Relaxed crystal structures

KAu6Sb2 (P4/mmm), relaxed in r2SCAN:
{"group": "P4/mmm", "cell": {"a": 4.675, "c": 9.625}, "sites": [["K", "1a", 0, 0, 0], ["Au", "1b", 0, 0, 0.5], ["Au", "1d", 0.5, 0.5, 0.5], ["Au", "4i", 0, 0.5, 0.3266], ["Sb", "2h", 0.5, 0.5, 0.1782]]}

KAu3Te4 (Pm-3n), relaxed in r2SCAN:
{"group": "Pm-3n", "cell": {"a": 7.836}, "sites": [["K", "2a", 0, 0, 0], ["Au", "6c", 0.25, 0, 0.5], ["Te", "8e", 0.25, 0.25, 0.25]]}

K3Au4Te4 (P63/mmc), relaxed in r2SCAN:
{"group": "P6_3/mmc", "cell": {"a": 9.244, "c": 10.142}, "sites": [["K", "6g", 0.5, 0, 0], ["Au", "2d", "1/3", "2/3", 0.75], ["Au", "6h", 0.1661, 0.3322, 0.25], ["Te", "2c", "1/3", "2/3", 0.25], ["Te", "6h", 0.8339, 0.6678, 0.25]]}

K2Au3Te3 (P63/mcm), relaxed in r2SCAN:
{"group": "P6_3/mcm", "cell": {"a": 7.967, "c": 10.259}, "sites": [["K", "4d", "1/3", "2/3", 0], ["Au", "6g", 0.3402, 0, 0.25], ["Te", "6g", 0.6724, 0, 0.25]]}

K2Au3Te3 (Fdd2), relaxed in r2SCAN:
{"group": "Fdd2", "cell": {"a": 6.632, "b": 19.79, "c": 16.124}, "sites": [["K", "16b", -0.0097, 0.3326, 0], ["Au", "8a", 0, 0, 0.5882], ["Au", "16b", -0.0024, 0.3304, 0.5848], ["Te", "8a", 0, 0, 0.4211], ["Te", "16b", -0.0113, 0.3382, 0.4184]]}

K2Au3Te3 (P-62m), relaxed in r2SCAN:
{"group": "P-62m", "cell": {"a": 7.96, "c": 5.188}, "sites": [["K", "2d", "1/3", "2/3", 0.5], ["Au", "3f", 0.3399, 0, 0], ["Te", "3f", 0.6721, 0, 0]]}

K3Au4Te4 (Pbam), relaxed in r2SCAN:
{"group": "Pbam", "cell": {"a": 17.785, "b": 8.808, "c": 4.396}, "sites": [["K", "2d", 0, 0.5, 0.5], ["K", "4g", 0.2586, -0.029, 0], ["Te", "4g", 0.0805, 0.1988, 0], ["Te", "4h", 0.1594, 0.7306, 0.5], ["Au", "4h", 0.0858, 0.0183, 0.5], ["Au", "4g", 0.9257, 0.2009, 0]]}

K2Au3Te3 (R32), relaxed in r2SCAN:
{"group": "R32", "cell": {"a": 7.963, "c": 15.548}, "sites": [["K", "6c", 0, 0, 0.1666], ["Au", "9d", 0.33, 0, 0], ["Te", "9d", 0.6641, 0, 0]]}
